Relaxed structures: Ba0.5Sr0.5TiO3/Ba0.5Ca0.5TiO3 on Ba0.5Ca0.5TiO3(001)

Each layer is strained to the substrate's lattice, and an alloy is one ordered cell. In a superlattice, the layers' middles were held while the interfaces relaxed.

Bulk Ba0.5Sr0.5TiO3, strained in its (001) plane, started from a⁻a⁻c⁻ tilts (Ba0.5Sr0.5TiO3), relaxed in r2SCAN:
{"group": "P4/mmm", "cell": {"a": 5.525, "c": 3.979}, "sites": [["Ba", "1d", 0.5, 0.5, 0.5], ["O", "2e", 0, 0.5, 0.5], ["O", "4j", 0.2462, 0.2462, 0], ["Sr", "1b", 0, 0, 0.5], ["Ti", "2f", 0, 0.5, 0]]}

Bulk Ba0.5Ca0.5TiO3, strained in its (001) plane, started from a⁻a⁻c⁻ tilts (Ba0.5Ca0.5TiO3), relaxed in r2SCAN:
{"group": "P2/c", "cell": {"a": 5.525, "b": 5.525, "c": 7.852, "beta": 90.0}, "sites": [["Ba", "2f", 0.5, 0.4987, 0.25], ["Ca", "2e", 0, 0.007, 0.75], ["O", "2e", 0, 0.4696, 0.75], ["O", "2f", 0.5, 0.0157, 0.75], ["O", "4g", 0.2432, 0.2434, 0.0108], ["O", "4g", 0.244, 0.2442, 0.4892], ["Ti", "2c", 0, 0.5, 0], ["Ti", "2d", 0.5, 0, 0]]}

A superlattice of the two layers (12 Ba, 6 Ca, 72 O, 6 Sr and 24 Ti atoms), relaxed in r2SCAN:
120
Lattice="5.525 0 0 0 5.525 0 0 0 47.4506" pbc="T T T"
O 4.167 1.449 0.012
Ti 2.765 2.702 -0.004
O 1.35 4.154 -0.004
O 4.166 4.152 0.048
Ti 0.009 5.458 -0.003
O 0.048 0.143 1.961
Ca 0.049 2.598 1.991
O 2.657 2.731 1.965
Ba 2.772 5.493 1.954
O 4.222 4.099 3.811
O 4.147 1.409 3.916
Ti 2.763 2.706 3.924
O 1.397 4.182 3.929
Ti 5.522 5.439 3.923
O 1.308 1.492 4.041
Ca 5.462 2.703 5.901
O 2.919 2.832 5.891
O 5.453 5.436 5.889
Ba 2.748 5.522 5.886
O 1.302 1.461 7.691
Ti 0 0 7.849
O 4.135 1.372 7.85
Ti 2.763 2.763 7.849
O 1.39 4.153 7.849
O 4.223 4.064 8.007
O 0.081 0.159 9.812
Ca 0.047 2.716 9.812
O 2.603 2.682 9.812
Ba 2.776 5.511 9.812
O 4.223 4.064 11.616
Ti 0 0 11.774
O 4.135 1.372 11.774
Ti 2.763 2.763 11.774
O 1.39 4.153 11.774
O 1.302 1.461 11.932
Ba 2.749 0.014 13.736
O 2.922 2.843 13.736
Ca 5.478 2.809 13.736
O 5.444 5.366 13.736
O 1.359 1.448 15.582
O 4.194 1.393 15.69
Ti 2.691 2.757 15.696
O 1.421 4.15 15.702
Ti 5.465 5.502 15.706
O 4.248 4.084 15.831
O 0.05 0.142 17.671
Ca 5.331 2.644 17.675
O 2.778 2.712 17.668
Ba 2.737 5.509 17.668
O 4.188 1.419 19.639
Ti 2.674 2.734 19.638
O 4.233 4.107 19.565
O 1.41 4.165 19.633
Ti 5.473 5.481 19.633
O 1.35 1.459 19.707
O 5.505 0.023 21.601
Ca 5.354 2.625 21.588
O 2.884 2.789 21.603
Ba 2.735 5.509 21.607
O 1.379 1.43 23.535
O 4.2 1.423 23.566
Ti 2.703 2.739 23.57
O 1.391 4.141 23.567
O 4.199 4.133 23.592
Ti 5.477 5.484 23.57
O 0.018 0.02 25.563
Sr 5.492 2.745 25.556
O 2.771 2.759 25.561
Ba 2.751 5.52 25.564
O 4.186 4.13 27.545
O 1.383 1.408 27.559
O 4.187 1.407 27.553
Ti 2.719 2.753 27.553
O 1.383 4.129 27.553
Ti 5.488 5.516 27.551
O 0.003 0.001 29.544
O 2.773 2.765 29.543
Sr 5.512 2.76 29.545
Ba 2.757 5.524 29.545
Ti 0 0 31.534
O 1.36 1.402 31.534
O 4.165 1.402 31.534
Ti 2.763 2.763 31.534
O 1.36 4.123 31.533
O 4.165 4.123 31.534
O 0 0 33.523
Ba 2.763 0 33.523
Sr 0 2.763 33.523
O 2.762 2.763 33.523
Ti 0 0 35.513
O 1.36 1.402 35.513
O 4.165 1.402 35.513
Ti 2.763 2.763 35.513
O 1.36 4.123 35.513
O 4.165 4.123 35.513
O 0 0 37.503
Ba 2.762 0 37.503
Sr 0 2.762 37.503
O 2.763 2.762 37.503
O 1.359 1.424 39.488
O 4.163 1.424 39.492
Ti 2.763 2.728 39.492
O 1.359 4.145 39.491
O 4.164 4.144 39.495
Ti 0.002 5.488 39.492
O 0.004 0.023 41.48
Sr 0.001 2.735 41.48
O 2.755 2.768 41.48
Ba 2.763 5.513 41.48
O 1.361 1.428 43.483
O 4.163 1.428 43.467
Ti 2.765 2.719 43.47
O 1.359 4.149 43.472
O 4.164 4.149 43.456
Ti 0 5.474 43.47
O 5.506 0.009 45.459
Sr 0.001 2.725 45.465
O 2.782 2.787 45.457
Ba 2.762 5.51 45.456
O 1.354 1.44 47.404
